Relaxed surfaces of CaHgO2 (R-3m)

Miller indices refer to the conventional cell with roughly a = 3.6 Å, c = 18.8 Å. A slab's termination, or an adsorbate's site, needn't be the most stable one. Unless it was free, the lattice is the bulk crystal's, which may come from another functional.

A (0001) slab with Hg2O2 beyond the crystal's formula (Ca4Hg6O10), relaxed in r2SCAN:
20
Lattice="3.5748 0 0 0 6.1917 0 0 0 31.4182" pbc="T T F"
O 3.273 3.897 8.343
Hg 1.125 3.028 9.618
Hg 3.338 5.459 9.654
O 0.13 0.189 11.372
O 2.049 3.126 11.437
Ca 1.94 1.112 12.55
Ca 0.197 4.173 12.641
O 0.157 2.128 13.746
O 1.974 5.224 13.741
Hg 0.153 2.064 15.709
Hg 1.964 5.161 15.709
O 0.146 2 17.671
O 1.963 5.097 17.677
Ca 0.186 6.148 18.778
Ca 1.929 3.017 18.867
O 2.039 1.004 19.982
O 0.119 3.94 20.045
Hg 1.114 1.097 21.801
Hg 3.328 4.858 21.764
O 3.263 0.228 23.076

A (0001) slab with Hg2O4 beyond the crystal's formula (Ca2Hg4O8), relaxed in r2SCAN:
14
Lattice="3.5748 0 0 0 6.1917 0 0 0 25.1853" pbc="T T F"
O 1.998 4.57 7.781
O 1.893 5.971 8.122
Hg 2.029 3.585 9.547
Hg 3.274 0.131 9.606
O 0.566 0.016 11.411
O 2.26 3.036 11.433
Ca 2.28 1.037 12.592
Ca 0.493 4.123 12.594
O 0.472 2.124 13.752
O 2.353 5.143 13.774
Hg 0.241 1.575 15.639
Hg 1.487 5.029 15.579
O 0.105 5.381 17.063
O 0.21 0.59 17.404

A (0001) slab with Hg2 beyond the crystal's formula (Ca4Hg6O8), relaxed in r2SCAN:
18
Lattice="3.5748 0 0 0 6.1917 0 0 0 27.4859" pbc="T T F"
Hg 3.569 5.815 7.433
Hg 1.78 3.652 7.517
O 1.781 3.035 9.484
O 3.567 6.181 9.481
Ca 1.78 1.001 10.591
Ca 3.568 4.09 10.656
O 3.567 2.024 11.778
O 1.78 5.12 11.777
Hg 3.574 2.057 13.742
Hg 1.786 5.168 13.744
O 0.007 2.105 15.709
O 1.793 5.2 15.708
Ca 1.794 3.134 16.83
Ca 0.005 0.031 16.895
O 1.79 1.043 18.004
O 0.008 4.189 18.002
Hg 0.007 3.57 19.968
Hg 1.804 1.407 20.053

A (0001) slab with CaHg3 beyond the crystal's formula (Ca4Hg6O6), relaxed in r2SCAN:
16
Lattice="3.5748 0 0 0 6.1917 0 0 0 27.4859" pbc="T T F"
Hg 1.787 2.465 7.066
Hg 0 0.154 8.144
O 1.787 2.765 9.641
Ca 0 3.748 10.505
Ca 1.787 0.926 10.78
O 0 1.776 11.817
O 1.787 4.983 11.758
Hg 0 2.064 13.743
Hg 1.787 5.16 13.743
O 0 2.352 15.669
O 1.787 5.337 15.728
Ca 1.787 3.202 16.706
Ca 0 0.38 16.981
O 1.787 1.363 17.845
Hg 0 3.974 19.342
Hg 1.787 1.663 20.42
